Relaxed structures from a DFT study of an As vacancy near the interface of Al2O3 on cation-terminated In0.5Ga0.5As(001)

They can include metastable forms and reference structures, such as a clean host or a free molecule. Learned potentials proposed many of the starting structures, and made any amorphous part.

A periodic cell (Al116As95Ga56H4In56O196, charge -2, net moment 1 μB), relaxed in HSE06:
523
Lattice="11.849 11.7451 0 -11.849 11.7451 0 0.4268 0.5867 31.418" pbc="T T T"
In -5.353 17.407 0.038
Ga -2.777 3.145 0.086
In -5.341 5.675 0.051
O -3.984 10.596 0.133
O 7.879 10.618 0.126
In -11.336 11.857 0.109
In 0.488 11.857 0.114
Ga -2.781 14.891 0.091
Ga 2.675 3.341 0.255
In -0.452 6.636 0.29
Ga 2.653 15.06 0.281
In -0.434 18.368 0.281
In -5.705 11.817 0.475
In 6.131 11.803 0.475
Ga 8.967 9.293 0.841
Ga -8.908 9.175 0.865
Ga 2.92 9.18 0.861
Ga -2.891 9.288 0.871
As 4.377 4.777 1.524
As 4.398 16.495 1.53
As -1.6 4.727 1.667
As 7.518 7.507 1.736
As -4.207 13.571 1.673
As 7.649 13.554 1.666
As -1.6 16.473 1.658
As -4.332 7.5 1.806
As 1.53 7.495 1.835
As -10.148 13.437 1.844
As 1.556 19.224 1.826
As -1.323 10.801 1.915
As 10.559 10.779 1.886
As 1.639 13.442 1.88
As -7.407 10.644 2.029
As 4.421 10.642 2.038
In 0.058 3.241 3.135
In 5.938 15.018 3.091
In -5.924 15.051 3.089
Ga 3.086 6.109 3.215
Ga 9.034 12.111 3.24
In -0.029 14.965 3.202
Ga 3.113 17.835 3.202
Ga -2.961 17.872 3.227
Ga -2.955 6.1 3.278
In 5.996 8.966 3.314
In 0.075 9.139 3.337
Ga -2.833 12.152 3.291
In 0.105 20.873 3.327
In -5.827 9.039 3.371
Ga -8.818 12.115 3.424
Ga 2.983 12.106 3.43
As 7.651 10.531 4.638
As 1.698 16.375 4.635
As -4.357 16.481 4.641
As -1.516 1.84 4.72
As -4.314 4.627 4.708
As 1.692 4.646 4.653
As -7.494 7.6 4.743
As -1.559 7.617 4.711
As -4.235 10.647 4.748
As -7.385 13.594 4.727
As 4.472 13.552 4.728
As -1.524 19.332 4.677
As 4.325 7.612 4.755
As -10.138 10.548 4.804
As 1.639 10.584 4.837
As -1.667 13.668 4.836
In 0.106 6.153 6.119
In 6.045 11.986 6.134
In 0.129 17.882 6.12
In 0.076 0.322 6.177
Ga -2.902 3.225 6.203
Ga 3.109 3.301 6.224
In -5.853 6.142 6.182
In 5.893 6.081 6.224
Ga -2.884 9.134 6.197
Ga 3.002 9.091 6.245
Ga 8.965 9.052 6.161
In -0.045 12.091 6.2
Ga 3.041 14.961 6.181
Ga -8.784 9.09 6.257
In -5.794 12.186 6.301
Ga -3.181 15.081 6.316
As -1.49 4.684 7.623
As -4.253 7.623 7.637
As 4.444 10.547 7.641
As 10.336 10.545 7.61
As -10.125 13.485 7.623
As 1.669 13.486 7.635
As 7.608 13.456 7.648
As -1.482 16.444 7.59
As -4.25 19.314 7.606
As 1.663 7.586 7.667
As -7.394 10.567 7.657
As -1.632 10.644 7.712
As 4.404 16.42 7.651
As 1.681 19.34 7.653
As -7.25 16.205 7.789
In -4.741 14.148 8.409
Ga 3.13 6.036 9.007
In 0.114 3.19 9.082
Ga -2.857 6.15 9.081
In 6.026 9.037 9.09
In -5.833 9.085 9.139
In 0.021 9.106 9.071
Ga 3.048 12.008 9.087
Ga 8.988 11.989 9.11
Ga -8.719 12.061 9.14
In 0.047 14.94 9.101
In 6.01 14.942 9.098
Ga -2.847 17.845 9.089
Ga 3.042 17.872 9.12
In 0.073 20.824 9.091
Ga -3.105 12.092 9.245
As -7.18 13.601 10.299
As -4.219 16.189 10.328
As 1.718 4.663 10.535
As 4.446 7.518 10.528
As 1.681 10.513 10.538
As -10.164 10.551 10.534
As -4.224 4.678 10.551
As -1.483 7.57 10.582
As 7.618 10.508 10.565
As -1.453 13.421 10.617
As 4.414 13.478 10.565
As 10.367 13.46 10.568
As 1.656 16.419 10.566
As -1.497 19.328 10.565
As 4.424 19.315 10.582
As -4.239 10.435 10.696
Ga -8.676 14.886 11.849
Ga 3.043 8.989 11.939
In -5.854 12.072 11.947
In -5.755 17.708 11.883
Ga -2.844 3.213 12.004
In 0.139 6.105 12.04
Ga 8.967 9.008 12.023
In 6.053 12.024 12.005
Ga -2.824 14.969 11.97
Ga 3.034 14.958 12.003
Ga 3.009 20.789 11.977
In -5.795 6.133 12.065
Ga -2.871 8.963 12.086
In 0.134 11.964 12.078
In 11.956 11.98 12.052
In 0.095 17.886 12.073
As 4.415 10.476 13.344
As 1.725 1.796 13.409
As 4.454 4.606 13.426
As -7.439 10.511 13.352
As -4.202 13.52 13.442
As -1.461 4.633 13.526
As 1.692 7.608 13.533
As -1.506 10.459 13.504
As 10.321 10.473 13.483
As 1.69 13.528 13.505
As 7.635 13.529 13.477
As -1.472 16.377 13.534
As 4.427 16.391 13.487
As -4.209 19.216 13.478
As -4.187 7.52 13.623
As 1.673 19.375 13.551
Ga -8.768 11.999 14.748
In 6.016 9.058 14.816
Ga 3.109 11.98 14.767
Ga 3.1 6.075 14.887
In -5.848 9.135 14.865
Ga -2.855 12.022 14.866
Ga 8.994 12.009 14.885
Ga 3.065 17.856 14.936
In 0.137 3.186 15.022
In -0.008 8.97 15.041
In -5.84 14.909 14.95
In 5.99 14.926 14.984
Ga -2.821 17.788 15.041
In -0.033 20.736 15.04
Ga -2.805 6.017 15.085
In 0.096 14.949 15.072
As -10.25 10.697 16.216
As 1.616 10.682 16.223
As -4.381 10.746 16.301
As 7.445 10.713 16.271
As -7.317 13.215 16.319
As 4.535 13.213 16.338
As 4.521 7.538 16.356
As 4.513 19.314 16.37
As 1.793 4.674 16.454
As -1.471 13.331 16.474
As 10.389 13.34 16.454
As -4.2 16.265 16.512
As 7.647 16.257 16.539
As 1.772 16.432 16.483
As -1.433 7.421 16.674
As -1.455 19.176 16.657
Ga 2.922 9.028 17.405
Ga 2.904 20.793 17.405
Ga -3.075 9.091 17.487
Ga 8.764 9.091 17.483
Ga -8.754 14.64 17.625
Ga 3.086 14.646 17.632
In -5.428 6.437 17.784
In -5.418 18.172 17.781
In 0.42 0.508 17.992
In 0.424 12.247 17.995
Ga 8.884 14.544 17.99
Ga -2.97 14.559 17.99
O 1.557 7.975 18.162
O 1.542 19.734 18.164
In 0.519 6.165 18.258
In -5.747 12.134 18.258
In 6.105 12.118 18.261
In 0.494 17.928 18.277
O -4.45 8.142 18.387
O 7.395 8.14 18.391
O 1.639 2.12 18.588
O 1.636 13.864 18.593
O -3.993 13.235 18.925
O 7.861 13.217 18.921
H -2.188 3.666 19.023
O -7.5 15.073 18.953
O 4.348 15.074 18.954
H -2.202 15.436 19.023
O -9.003 10.008 19.091
O 2.857 9.993 19.09
O -3.07 10.142 19.114
O 8.775 10.145 19.107
O 3.397 6.016 19.52
O 3.397 17.762 19.521
Al 1.389 8.963 19.589
O -7.473 12.442 19.605
O 4.371 12.439 19.605
Al 1.385 20.723 19.591
Al -4.602 9.286 19.744
Al 7.249 9.284 19.746
O -6.092 10.243 19.671
O 5.762 10.248 19.67
O 0.745 4.626 19.751
Al 4.602 4.833 19.792
O -0.298 9.347 19.849
O 0.743 16.372 19.759
Al 4.602 16.579 19.794
O -5.759 17.571 19.784
O 6.089 17.574 19.784
O -0.182 11.773 19.923
O 11.665 11.772 19.917
O -0.304 21.092 19.853
Al 1.187 2.962 20.067
Al -1.628 10.632 20.117
Al 10.217 10.633 20.114
Al -7.774 10.784 20.139
Al 4.073 10.782 20.139
Al 1.184 14.708 20.071
O -0.021 6.969 20.47
O -0.032 18.71 20.468
Al -7.438 13.992 20.575
Al 4.411 13.99 20.573
Al -3.804 13.224 20.742
Al 8.046 13.221 20.74
O -0.34 2.5 20.832
O -0.343 14.246 20.834
O -5.539 13.959 20.902
O 6.311 13.957 20.895
Al 3.13 6.81 20.999
O 2.306 8.319 20.957
Al 3.13 18.557 20.998
O 2.302 20.066 20.954
O 2.631 2.936 21.092
O -2.243 12.233 21.107
O 9.607 12.232 21.104
O 2.632 14.682 21.093
Al 0.491 5.519 21.232
O -4.618 8.205 21.187
O 7.228 8.205 21.19
Al 0.489 17.264 21.239
Al -5.617 6.71 21.349
Al 6.231 6.708 21.348
Al -0.798 8.342 21.337
Al -0.804 20.088 21.338
O -2.217 9.532 21.402
O -7.062 15.771 21.381
O 4.789 15.769 21.38
O -2.226 21.278 21.398
O -3.242 14.842 21.499
O 8.608 14.84 21.493
Al -0.386 12.576 21.602
Al 11.465 12.575 21.597
O -8.626 10.63 21.796
O 3.224 10.63 21.796
Al -1.514 3.282 21.945
O -4.463 11.942 21.925
O 7.386 11.941 21.924
Al -1.515 15.028 21.948
Al -5.101 15.436 21.908
Al 6.747 15.434 21.902
O 2.152 5.66 21.988
O 4.587 6.93 21.982
O 2.152 17.409 21.99
O 4.587 18.677 21.981
O -0.853 4.911 22.223
O -7.504 12.949 22.175
O 4.346 12.949 22.175
O -0.856 16.658 22.229
O 6.972 17.185 22.348
Al 3.103 4.087 22.436
O -10.57 12.674 22.383
O 1.279 12.675 22.385
Al 3.103 15.832 22.437
O -4.88 17.187 22.352
O -1.916 7.391 22.469
Al -3.316 8.55 22.484
O 0.378 9.046 22.529
Al 2.193 9.258 22.465
O -1.919 19.139 22.47
Al -3.32 20.297 22.486
O 0.375 20.79 22.528
Al 2.191 21.003 22.465
Al -5.823 12.844 22.609
Al 6.026 12.842 22.608
Al -2.825 11.496 22.795
Al 9.026 11.495 22.793
Al -8.942 12.121 22.813
Al 2.907 12.121 22.814
O -0.94 11.438 23
O 10.911 11.436 22.994
O -0.807 2.348 23.274
O -0.808 14.09 23.275
O 6.571 14.442 23.349
O -5.28 14.444 23.355
Al -1.528 6.028 23.482
Al -1.534 17.777 23.487
O 1.642 3.75 23.611
O 2.919 8.108 23.628
O -3.262 9.963 23.65
O 1.64 15.496 23.61
O 2.917 19.852 23.627
O 4.188 4.767 23.695
O 8.588 9.964 23.651
O 4.188 16.512 23.695
Al 1.057 2.068 23.782
Al 3.838 6.57 23.797
O -4.215 7.69 23.826
O 7.634 7.695 23.83
Al -0.007 10.227 23.808
Al 1.058 13.813 23.785
Al 3.835 18.314 23.795
Al -0.007 21.972 23.806
O 8.896 12.898 23.949
Al -4.52 5.986 24.03
O -2.957 12.898 23.954
Al -4.533 17.737 24.037
O 1.824 10.333 24.062
O 1.822 22.076 24.061
O -2.858 5.181 24.242
O -2.864 16.932 24.246
O -0.068 6.361 24.445
O -5.632 12.212 24.379
O 6.22 12.213 24.378
O -9.021 13.034 24.357
O 2.829 13.037 24.358
O -0.07 18.108 24.445
Al -4.462 13.518 24.585
Al 7.391 13.519 24.579
Al 1.215 5.111 24.726
O 5.3 6.826 24.738
Al 1.212 16.856 24.726
O 5.293 18.566 24.742
Al -1.51 13.449 24.924
Al 10.339 13.451 24.924
Al -3.645 8.951 25.084
Al 2.428 8.98 25.087
Al 8.204 8.954 25.087
Al 2.427 20.723 25.088
O 0.269 1.465 25.236
O 2.655 5.95 25.246
O -0.794 9.572 25.235
O 0.269 13.21 25.239
Al -6.789 16.432 25.247
Al 5.062 16.443 25.248
O -5.026 16.55 25.244
O 6.826 16.553 25.242
O 2.654 17.694 25.245
O -0.795 21.318 25.233
O -5.468 9.561 25.392
O 6.382 9.566 25.394
O -2.348 7.582 25.553
O -2.348 19.33 25.555
Al -3.288 4.16 25.73
Al -0.423 7.779 25.703
Al -3.29 15.905 25.728
Al -0.425 19.525 25.705
O -1.582 3.382 25.815
O -1.584 15.126 25.811
Al -6.429 8.175 25.892
Al 5.421 8.179 25.892
Al -5.731 11.245 25.867
Al 6.12 11.25 25.869
Al -8.126 13.233 25.882
Al 3.723 13.239 25.884
O -3.976 14.275 26.036
O 7.876 14.275 26.03
O -7.209 14.806 25.968
O 4.638 14.813 25.97
O 1.27 8.324 26.207
O 3.751 8.773 26.21
O 1.269 20.07 26.209
O 3.75 20.514 26.211
O 1.059 4.322 26.313
O -2.071 12.268 26.3
O 9.778 12.27 26.299
O 1.058 16.066 26.313
O -7.234 11.841 26.541
O 4.618 11.848 26.543
O -3.23 9.722 26.674
O 8.619 9.724 26.676
Al -1.536 10.525 26.693
Al 10.314 10.527 26.691
Al 0.772 1.066 26.839
Al 0.77 12.811 26.842
O 4.542 5.39 26.905
O 4.541 17.138 26.909
Al 2.637 5.128 27.018
Al 2.637 16.871 27.017
Al -0.394 3.681 27.109
O -0.692 6.59 27.062
Al -2.456 6.681 27.061
O -5.267 7.497 27.089
O 6.586 7.497 27.084
O 0.277 11.194 27.067
O -9.426 13.253 27.121
O 2.422 13.255 27.124
Al -0.397 15.425 27.108
O -0.693 18.331 27.059
Al -2.457 18.425 27.061
O 0.279 22.939 27.063
O -4.866 12.074 27.221
O 6.985 12.075 27.225
O -3.133 5.086 27.259
O -3.131 16.829 27.259
Al -3.365 13.069 27.39
Al 8.485 13.075 27.39
Al 2.624 8.115 27.594
Al 2.627 19.858 27.595
Al -6.987 15.44 27.737
Al 4.861 15.443 27.74
O -0.268 2.078 27.88
O -0.271 13.824 27.881
O 1.936 6.476 27.981
Al -4.202 8.875 28.02
Al 7.649 8.876 28.025
O 1.938 18.22 27.978
Al 5.605 6.366 28.132
Al 5.602 18.114 28.14
O 3.115 3.834 28.206
O -1.006 9.479 28.208
O 3.114 15.581 28.212
O -1.001 21.221 28.201
O 4.18 7.588 28.408
O -5.777 9.733 28.428
O 6.074 9.728 28.434
Al -6.408 12.144 28.361
Al 5.441 12.15 28.361
O 4.182 19.334 28.415
Al 0.278 6.23 28.46
O -2.973 7.503 28.464
O -6.922 13.869 28.47
O 4.926 13.873 28.474
O -3.142 14.463 28.52
O 8.68 14.467 28.519
O -5.598 16.403 28.484
O 6.246 16.41 28.492
Al 0.281 17.971 28.453
O -2.972 19.249 28.465
Al 0.397 10.42 28.613
Al 0.404 22.159 28.606
O -0.074 4.515 28.695
O 1.991 9.547 28.683
Al -3.862 16.014 28.731
Al 7.981 16.022 28.734
O -0.073 16.258 28.694
O 1.997 21.289 28.684
Al -8.751 13.723 28.76
Al 3.096 13.725 28.765
O -2.581 12.119 28.862
O 9.278 12.128 28.861
O -8.114 11.925 29.14
O 3.736 11.927 29.139
Al -1.189 13.117 29.262
Al 10.681 13.105 29.266
Al -6.632 8.595 29.427
Al 5.21 8.591 29.427
Al -1.85 8.51 29.458
O -3.39 9.556 29.485
O 8.469 9.564 29.485
Al -1.842 20.253 29.453
O -0.392 7.221 29.686
O -0.042 11.756 29.741
O -0.385 18.961 29.679
O -0.025 23.493 29.737
O -5.654 7.146 29.762
O 6.19 7.141 29.752
Al -8.795 10.498 29.766
Al 3.049 10.502 29.763
Al -3.759 11.204 29.792
Al 8.095 11.213 29.786
O -5.321 12.056 29.843
O 6.527 12.054 29.843
O 1.725 2.138 29.91
O 1.724 13.882 29.917
Al 0.652 3.547 30.034
Al 0.649 15.29 30.035
O -3.546 16.53 30.448
O -3.541 4.791 30.451
O -0.952 2.685 30.554
O -7.642 9.406 30.583
O 4.196 9.403 30.583
O -0.955 14.432 30.557
H -7.725 15.002 30.691
H 4.109 14.956 30.736
O 1.499 4.657 31.074
O 1.499 16.399 31.076
O -1.425 8.818 31.187
O 2.165 10.803 31.247
O -1.405 20.561 31.176
O -9.671 10.794 31.254
